Relaxed structures: Im-3m Cr(100) on Pm-3m SrHg(100)

9 cells of Cr(100) on 5 of SrHg(100), with [001] along [012]; the film is strained by −0.3% and −0.3% in the plane and +0.3% along its normal. The learned potential PET-MAD placed the film on the substrate, for up to three pairs of terminations. DFT then relaxed up to 6 Å on each side of the interface, with the rest of the substrate held and the rest of the film rigid, and the same atoms of each slab alone.

The interface (Cr72Hg15Sr15), relaxed in r2SCAN+rVV10:
102
Lattice="3.9486 7.8972 0 -7.8972 3.9486 0 0 0 35.84" pbc="T T F"
Sr -3.948 3.946 6.986
Sr 0.001 3.946 6.986
Sr -3.948 7.894 6.986
Sr 0.001 7.894 6.986
Sr -3.948 11.843 6.986
Hg -1.974 1.975 8.845
Hg -5.922 5.923 8.845
Hg -1.974 5.923 8.845
Hg 1.975 5.923 8.845
Hg -1.974 9.872 8.845
Sr -7.896 3.947 10.872
Sr -3.948 3.947 10.872
Sr 0.001 3.947 10.872
Sr -3.948 7.896 10.872
Sr 0.001 7.896 10.872
Hg -1.94 1.94 12.754
Hg -5.957 5.955 12.753
Hg -1.941 5.956 12.754
Hg -2.007 9.836 12.753
Hg 1.98 5.917 12.933
Sr -3.948 3.949 14.47
Sr -0.365 0.217 15.084
Sr 0.38 3.728 15.097
Sr -0.208 7.526 15.081
Sr -3.719 8.272 15.102
Hg -2.952 1.981 16.782
Hg -5.914 2.964 16.788
Hg -1.976 4.946 16.78
Hg -4.935 5.918 16.785
Hg 1.978 5.928 16.843
Cr -3.943 3.949 18.726
Cr -0.01 5.301 18.732
Cr -5.297 7.885 18.732
Cr 1.356 7.912 18.734
Cr -3.932 10.494 18.734
Cr -1.248 2.671 18.756
Cr -6.642 5.228 18.757
Cr -2.666 6.645 18.757
Cr -1.274 9.148 18.756
Cr -0.654 0.65 20.207
Cr -3.264 1.978 20.18
Cr -5.916 3.268 20.179
Cr 0.661 3.3 20.207
Cr -1.973 4.63 20.181
Cr -4.626 5.921 20.18
Cr 1.978 5.923 20.18
Cr -0.646 7.24 20.207
Cr -3.295 8.555 20.206
Cr -1.31 2.638 21.689
Cr -3.945 3.949 21.684
Cr -6.579 5.26 21.689
Cr 0.005 5.268 21.691
Cr -2.633 6.583 21.689
Cr -5.264 7.898 21.691
Cr 1.323 7.897 21.692
Cr -1.307 9.212 21.689
Cr -3.945 10.527 21.691
Cr -0.654 0.659 23.17
Cr -3.285 1.977 23.162
Cr -5.917 3.29 23.162
Cr 0.662 3.291 23.17
Cr -1.972 4.608 23.162
Cr -4.604 5.921 23.162
Cr 1.978 5.923 23.162
Cr -0.654 7.239 23.17
Cr -3.286 8.556 23.17
Cr -1.312 2.633 24.646
Cr -3.945 3.949 24.646
Cr -6.577 5.265 24.646
Cr 0.004 5.265 24.646
Cr -2.628 6.581 24.646
Cr -5.261 7.898 24.646
Cr 1.32 7.898 24.646
Cr -1.312 9.214 24.646
Cr -3.945 10.53 24.646
Cr -0.654 0.658 26.125
Cr -3.287 1.975 26.125
Cr -5.919 3.291 26.125
Cr 0.662 3.291 26.125
Cr -1.97 4.607 26.125
Cr -4.603 5.923 26.125
Cr 1.978 5.923 26.125
Cr -0.654 7.239 26.125
Cr -3.287 8.556 26.125
Cr -1.312 2.633 27.605
Cr -3.945 3.949 27.605
Cr -6.577 5.265 27.605
Cr 0.004 5.265 27.605
Cr -2.628 6.581 27.605
Cr -5.261 7.898 27.605
Cr 1.32 7.898 27.605
Cr -1.312 9.214 27.605
Cr -3.945 10.53 27.605
Cr -0.654 0.658 29.085
Cr -3.287 1.975 29.085
Cr -5.919 3.291 29.085
Cr 0.662 3.291 29.085
Cr -1.97 4.607 29.085
Cr -4.603 5.923 29.085
Cr 1.978 5.923 29.085
Cr -0.654 7.239 29.085
Cr -3.287 8.556 29.085

The strained slab of Im-3m Cr(100) alone (Cr72), relaxed in r2SCAN+rVV10:
72
Lattice="3.9486 7.8972 0 -7.8972 3.9486 0 0 0 24" pbc="T T F"
Cr -1.311 2.632 6.827
Cr -3.943 3.949 6.827
Cr -6.576 5.265 6.827
Cr 0.005 5.265 6.827
Cr -2.627 6.581 6.827
Cr -5.26 7.897 6.827
Cr 1.321 7.897 6.827
Cr -1.311 9.213 6.827
Cr -3.943 10.53 6.827
Cr -0.653 0.658 8.287
Cr -3.285 1.974 8.287
Cr -5.918 3.291 8.287
Cr 0.663 3.291 8.287
Cr -1.969 4.607 8.287
Cr -4.602 5.923 8.287
Cr 1.979 5.923 8.287
Cr -0.653 7.239 8.287
Cr -3.285 8.555 8.287
Cr -1.311 2.632 9.782
Cr -3.943 3.949 9.782
Cr -6.576 5.265 9.782
Cr 0.005 5.265 9.782
Cr -2.627 6.581 9.782
Cr -5.26 7.897 9.782
Cr 1.321 7.897 9.782
Cr -1.311 9.213 9.782
Cr -3.943 10.53 9.782
Cr -0.653 0.658 11.263
Cr -3.285 1.974 11.263
Cr -5.918 3.291 11.263
Cr 0.663 3.291 11.263
Cr -1.969 4.607 11.263
Cr -4.602 5.923 11.263
Cr 1.979 5.923 11.263
Cr -0.653 7.239 11.263
Cr -3.285 8.555 11.263
Cr -1.311 2.632 12.74
Cr -3.943 3.949 12.74
Cr -6.576 5.265 12.74
Cr 0.005 5.265 12.74
Cr -2.627 6.581 12.74
Cr -5.26 7.897 12.74
Cr 1.321 7.897 12.74
Cr -1.311 9.213 12.74
Cr -3.943 10.53 12.74
Cr -0.653 0.658 14.219
Cr -3.285 1.974 14.219
Cr -5.918 3.291 14.219
Cr 0.663 3.291 14.219
Cr -1.969 4.607 14.219
Cr -4.602 5.923 14.219
Cr 1.979 5.923 14.219
Cr -0.653 7.239 14.219
Cr -3.285 8.555 14.219
Cr -1.311 2.632 15.699
Cr -3.943 3.949 15.699
Cr -6.576 5.265 15.699
Cr 0.005 5.265 15.699
Cr -2.627 6.581 15.699
Cr -5.26 7.897 15.699
Cr 1.321 7.897 15.699
Cr -1.311 9.213 15.699
Cr -3.943 10.53 15.699
Cr -0.653 0.658 17.179
Cr -3.285 1.974 17.179
Cr -5.918 3.291 17.179
Cr 0.663 3.291 17.179
Cr -1.969 4.607 17.179
Cr -4.602 5.923 17.179
Cr 1.979 5.923 17.179
Cr -0.653 7.239 17.179
Cr -3.285 8.555 17.179

The interface (Cr72Hg15Sr15), relaxed in r2SCAN+rVV10:
102
Lattice="3.9486 7.8972 0 -7.8972 3.9486 0 0 0 36" pbc="T T F"
Hg -1.974 1.969 6.55
Hg -5.923 5.918 6.55
Hg -1.974 5.918 6.55
Hg 1.974 5.918 6.55
Hg -1.974 9.866 6.55
Sr -3.949 3.946 8.424
Sr -0.001 3.946 8.424
Sr -3.949 7.895 8.424
Sr 0 7.895 8.424
Sr 3.948 7.895 8.424
Hg -1.973 1.978 10.37
Hg -5.922 5.926 10.37
Hg -1.973 5.926 10.37
Hg 1.975 5.926 10.37
Hg -1.973 9.875 10.37
Sr 0 0 12.382
Sr -3.953 3.955 12.406
Sr -0.006 3.958 12.377
Sr -3.955 7.9 12.375
Sr 0.004 7.906 12.384
Hg -1.949 1.993 14.342
Hg -1.982 5.959 14.344
Hg -1.975 9.844 14.337
Hg -5.966 5.93 14.351
Hg 1.975 5.921 14.395
Sr -0.091 4.056 16.321
Sr -4.007 7.813 16.315
Sr 0.099 7.972 16.338
Sr -3.897 11.779 16.329
Sr -3.993 3.948 16.394
Cr 1.782 5.952 19.009
Cr -3.477 2 19.12
Cr -6.11 3.309 19.115
Cr -2.145 4.654 19.102
Cr -4.82 5.965 19.091
Cr -0.909 0.744 19.172
Cr 0.508 3.261 19.21
Cr -0.922 7.229 19.173
Cr -3.443 8.654 19.206
Cr -4.14 3.985 20.539
Cr -1.516 2.683 20.591
Cr -6.775 5.277 20.588
Cr -0.182 5.285 20.556
Cr -2.85 6.614 20.582
Cr -5.447 7.941 20.562
Cr 1.101 7.917 20.551
Cr -1.495 9.249 20.594
Cr -4.155 10.584 20.561
Cr -0.86 0.691 22.082
Cr -3.486 2.009 22.076
Cr -6.117 3.323 22.077
Cr 0.465 3.325 22.088
Cr -2.172 4.643 22.073
Cr -4.804 5.955 22.073
Cr 1.777 5.957 22.06
Cr -0.855 7.268 22.081
Cr -3.488 8.594 22.087
Cr -4.145 3.983 23.547
Cr -0.195 5.299 23.549
Cr -5.462 7.933 23.55
Cr 1.119 7.929 23.548
Cr -4.147 10.564 23.549
Cr -1.514 2.668 23.555
Cr -6.777 5.297 23.554
Cr -2.831 6.614 23.553
Cr -1.512 9.248 23.556
Cr -0.855 0.692 25.033
Cr -3.487 2.008 25.033
Cr -6.12 3.324 25.033
Cr 0.461 3.324 25.033
Cr -2.171 4.64 25.033
Cr -4.804 5.957 25.033
Cr 1.777 5.957 25.033
Cr -0.855 7.273 25.033
Cr -3.488 8.589 25.033
Cr -1.513 2.666 26.513
Cr -4.146 3.982 26.513
Cr -6.778 5.298 26.513
Cr -0.197 5.298 26.513
Cr -2.829 6.615 26.513
Cr -5.462 7.931 26.513
Cr 1.119 7.931 26.513
Cr -1.513 9.247 26.513
Cr -4.146 10.563 26.513
Cr -0.855 0.692 27.992
Cr -3.487 2.008 27.992
Cr -6.12 3.324 27.992
Cr 0.461 3.324 27.992
Cr -2.171 4.64 27.992
Cr -4.804 5.957 27.992
Cr 1.777 5.957 27.992
Cr -0.855 7.273 27.992
Cr -3.488 8.589 27.992
Cr -1.513 2.666 29.472
Cr -4.146 3.982 29.472
Cr -6.778 5.298 29.472
Cr -0.197 5.298 29.472
Cr -2.829 6.615 29.472
Cr -5.462 7.931 29.472
Cr 1.119 7.931 29.472
Cr -1.513 9.247 29.472
Cr -4.146 10.563 29.472
